Crystal record: FrScO2 (I-42d)

This crystal was derived from FrInO2 (I-42d; itself a constructed crystal) by replacing In by Sc.

PBEsol: plane-wave DFT (our DFT code), gave the structure
HSE06: hybrid DFT (our DFT code), relaxed for itself
PET-MAD-S 1.6+D3(BJ): machine-learned potential, relaxed for itself

Computing times, on virtual CPUs of a shared AMD EPYC server
Method | k-points | One run
PBEsol (our DFT code) | 6×6×6 | 46 s on 1 CPU
r2SCAN (our DFT code) | 6×6×6 | 40 s on 1 CPU
TASK (VASP) | 6×6×6 | not given
r2SCAN0 (our DFT code) | 3×3×3 | 84 s on 1 CPU
HSE06 (our DFT code) | 3×3×3 | 68 s on 1 CPU
PET-MAD-S 1.6+D3(BJ) | n/a | under 1 s on 1 CPU
One run is the wall time to compute the 8-atom cell from scratch, at fixed geometry with those k-points, plus any analysis of its bands, orbitals and charges, which differs between methods. Semilocal runs correct the energies, forces and stresses of r2SCAN0 (our DFT code) and HSE06 (our DFT code) for a coarse k-mesh, and a single run's time leaves them out.

The HSE06 k-mesh is coarse, which can put its gap about 0.05 eV off.

Band gap (eV): PBEsol gives 3.29, HSE06 gives 4.62
Formation energy (eV/atom): PBEsol gives −2.695, HSE06 gives −2.731
Volume per atom (Å³): PBEsol gives 20.86, HSE06 gives 21.54, PET-MAD-S 1.6+D3(BJ) gives 21.36
Mean static permittivity: PBEsol gives 15.1
Bulk modulus (GPa): PBEsol gives 51, HSE06 gives 49
Harmonic-mean electron mass (m_e): PBEsol gives 0.308, HSE06 gives 0.318

In PBEsol the gap is direct; the valence edge is mainly O p. TASK in the program VASP disagrees on the band gap, giving 5.90 eV. r2SCAN0 typically makes a semiconductor's gap 0.7 eV too wide. The hybrid r2SCAN0 in our DFT code disagrees on the band gap, giving 5.81 eV.

At 0 K, PBEsol finds no imaginary vibration at the zone centre, though PET-MAD-S 1.6+D3(BJ) finds it unstable, with imaginary vibration in a supercell of 64 atoms (down to 31i cm⁻¹).

{"space_group": "I-42d (No. 122)", "abc_angstrom": [6.163, 6.163, 8.785], "angles": [90, 90, 90], "sites": [["O", "8d", 0.4087, 0.25, 0.125], ["Sc", "4b", 0, 0, 0.5], ["Fr", "4a", 0, 0, 0]]}

Fr has 4 O at 3.15 Å; Sc has 4 O at 1.97 Å.